Relaxed surfaces of Nd2Pd5Ge2 (P4/mmm)

Miller indices refer to the conventional cell with roughly a = 4.3 Å, c = 9.2 Å. A slab's termination, or an adsorbate's site, needn't be the most stable one. Unless it was free, the lattice is the bulk crystal's, which may come from another functional.

A (112) slab (8 Ge, 8 Nd and 20 Pd atoms), relaxed in RPBE:
36
Lattice="6.1539 0 0 0 11.1276 0 0 0 24.6121" pbc="T T F"
Ge 0 1.093 7.695
Nd 0 7.657 8.403
Pd 1.503 10.375 8.458
Pd 4.651 10.375 8.458
Nd 3.077 2.285 8.564
Pd 1.644 5.157 8.591
Pd 4.51 5.157 8.591
Pd 3.077 7.722 8.639
Ge 0 3.272 8.981
Ge 3.077 10.46 10.363
Pd 1.466 8.605 10.906
Pd 4.688 8.605 10.906
Nd 0 0.447 11
Pd 0 6.024 10.994
Nd 3.077 6.01 11.038
Pd 1.494 3.416 11.076
Pd 4.66 3.416 11.076
Ge 3.077 1.551 11.671
Ge 0 8.792 12.941
Pd 1.583 6.927 13.536
Pd 4.571 6.927 13.536
Nd 0 4.334 13.574
Pd 3.077 4.319 13.619
Nd 3.077 9.897 13.613
Pd 1.611 1.738 13.706
Pd 4.543 1.738 13.706
Ge 0 11.011 14.249
Ge 3.077 7.071 15.631
Pd 0 2.621 15.973
Pd 1.433 5.187 16.021
Pd 4.721 5.187 16.021
Nd 0 8.059 16.048
Nd 3.077 2.687 16.209
Pd 1.574 11.096 16.154
Pd 4.58 11.096 16.154
Ge 3.077 9.25 16.917

A (112) slab with H added as an adsorbate (8 Ge, 1 H, 8 Nd and 20 Pd atoms), relaxed in RPBE with the first 18 atoms held:
37
Lattice="6.1539 0 0 0 11.1276 0 0 0 24.6121" pbc="T T F"
Ge 0 1.093 6.445
Nd 0 7.657 7.153
Pd 1.503 10.375 7.208
Pd 4.651 10.375 7.208
Nd 3.077 2.285 7.314
Pd 1.644 5.157 7.341
Pd 4.51 5.157 7.341
Pd 3.077 7.722 7.389
Ge 0 3.272 7.731
Ge 3.077 10.46 9.113
Nd 0 0.447 9.75
Pd 0 6.024 9.744
Pd 1.466 8.605 9.656
Pd 4.688 8.605 9.656
Pd 1.494 3.416 9.826
Pd 4.66 3.416 9.826
Nd 3.077 6.01 9.788
Ge 3.077 1.551 10.421
Ge 0 8.811 11.683
Nd 0 4.345 12.317
Pd 1.571 6.931 12.28
Pd 4.583 6.931 12.28
Nd 3.077 9.905 12.349
Pd 3.077 4.328 12.374
Pd 1.605 1.758 12.457
Pd 4.549 1.758 12.457
Ge 0 11.023 12.985
Ge 3.077 7.124 14.355
Pd 0 2.654 14.758
Pd 1.451 5.219 14.778
Pd 4.703 5.219 14.778
Nd 0 8.15 14.78
Pd 1.568 0.006 14.898
Pd 4.586 0.006 14.898
Nd 3.077 2.688 14.938
H 0 4.311 15.59
Ge 3.077 9.289 15.66

A (112) slab with H added as an adsorbate (8 Ge, 1 H, 8 Nd and 20 Pd atoms), relaxed in RPBE with the first 18 atoms held:
37
Lattice="6.1539 0 0 0 11.1276 0 0 0 24.6121" pbc="T T F"
Ge 0 1.093 6.445
Nd 0 7.657 7.153
Pd 1.503 10.375 7.208
Pd 4.651 10.375 7.208
Nd 3.077 2.285 7.314
Pd 1.644 5.157 7.341
Pd 4.51 5.157 7.341
Pd 3.077 7.722 7.389
Ge 0 3.272 7.731
Ge 3.077 10.46 9.113
Nd 0 0.447 9.75
Pd 0 6.024 9.744
Pd 1.466 8.605 9.656
Pd 4.688 8.605 9.656
Pd 1.494 3.416 9.826
Pd 4.66 3.416 9.826
Nd 3.077 6.01 9.788
Ge 3.077 1.551 10.421
Ge 0 8.813 11.688
Nd 0 4.34 12.322
Pd 1.57 6.932 12.258
Pd 4.584 6.932 12.258
Pd 3.077 4.316 12.4
Nd 3.077 9.902 12.359
Pd 1.606 1.748 12.454
Pd 4.548 1.748 12.454
Ge 0 11.012 12.988
Ge 3.077 7.131 14.323
Pd 0 2.588 14.703
Pd 1.472 5.188 14.75
Pd 4.682 5.188 14.75
Nd 0 8.093 14.812
Pd 1.563 11.103 14.905
Pd 4.591 11.103 14.905
Nd 3.077 2.649 14.965
H 0 5.435 15.733
Ge 3.077 9.263 15.668

A (112) slab with H added as an adsorbate (8 Ge, 1 H, 8 Nd and 20 Pd atoms), relaxed in RPBE with the first 18 atoms held:
37
Lattice="6.1539 0 0 0 11.1276 0 0 0 24.6121" pbc="T T F"
Ge 0 1.093 6.445
Nd 0 7.657 7.153
Pd 1.503 10.375 7.208
Pd 4.651 10.375 7.208
Nd 3.077 2.285 7.314
Pd 1.644 5.157 7.341
Pd 4.51 5.157 7.341
Pd 3.077 7.722 7.389
Ge 0 3.272 7.731
Ge 3.077 10.46 9.113
Nd 0 0.447 9.75
Pd 0 6.024 9.744
Pd 1.466 8.605 9.656
Pd 4.688 8.605 9.656
Pd 1.494 3.416 9.826
Pd 4.66 3.416 9.826
Nd 3.077 6.01 9.788
Ge 3.077 1.551 10.421
Ge 0 8.813 11.69
Nd 0 4.351 12.326
Pd 1.593 6.955 12.278
Pd 4.561 6.954 12.278
Pd 1.608 1.764 12.431
Pd 4.547 1.764 12.432
Pd 3.077 4.338 12.365
Nd 3.077 9.915 12.408
Ge 0 11.042 12.961
Ge 3.077 6.975 14.369
Pd 0 2.588 14.709
Pd 1.417 5.14 14.799
Pd 4.737 5.14 14.799
Nd 0 8.008 14.753
Nd 3.077 2.652 14.947
Pd 1.567 11.092 14.882
Pd 4.588 11.092 14.883
Ge 3.077 9.241 15.624
H 3.072 8.733 17.116
